Relaxed surfaces of YNiGe2 (Cmcm)

Miller indices refer to the conventional cell with roughly a = 4.1 Å, b = 16.7 Å, c = 4.1 Å. A slab's termination, or an adsorbate's site, needn't be the most stable one. Unless it was free, the lattice is the bulk crystal's, which may come from another functional.

A (110) slab with S added as an adsorbate (Ge24Ni12SY12), relaxed in r2SCAN with the first 24 atoms held:
49
Lattice="8.2533 0 0 0 8.5779 0 0 0 26.3644" pbc="T T F"
Y 1.032 2.8 6.706
Y 5.158 2.8 6.706
Ge 3.095 4.98 6.719
Ge 7.222 4.98 6.719
Ni 1.032 6.014 7.228
Ni 5.158 6.014 7.228
Ge 1.032 8.332 7.327
Ge 5.158 8.332 7.327
Ge 3.095 1.037 8.211
Ge 7.222 1.037 8.211
Ni 3.095 3.322 8.664
Ni 7.222 3.322 8.664
Ge 1.032 4.508 8.981
Ge 5.158 4.508 8.981
Y 3.095 6.784 9.379
Y 7.222 6.784 9.379
Y 1.032 1.716 10.424
Y 5.158 1.716 10.424
Ge 3.095 4.039 10.93
Ge 7.222 4.039 10.93
Ni 1.032 5.198 11.218
Ni 5.158 5.198 11.218
Ge 1.032 7.44 11.629
Ge 5.158 7.44 11.629
Ge 3.098 0.161 12.219
Ge 7.219 0.161 12.219
Ni 3.105 2.404 12.645
Ni 7.212 2.404 12.645
Ge 1.032 3.55 12.939
Ge 5.158 3.569 12.943
Y 3.089 5.87 13.442
Y 7.227 5.87 13.441
Y 1.032 0.794 14.435
Y 5.159 0.808 14.463
Ge 3.113 3.101 14.897
Ge 7.204 3.101 14.897
Ni 1.032 4.2 15.233
Ni 5.158 4.285 15.215
Ge 1.031 6.524 15.609
Ge 5.159 6.548 15.689
Ge 3.096 7.84 16.461
Ge 7.221 7.841 16.464
Ni 3.105 1.571 16.622
Ni 7.212 1.573 16.623
Ge 5.158 2.623 17.087
Ge 1.033 2.402 17.259
Y 2.998 4.798 17.284
Y 7.318 4.799 17.284
S 1.031 4.125 18.949
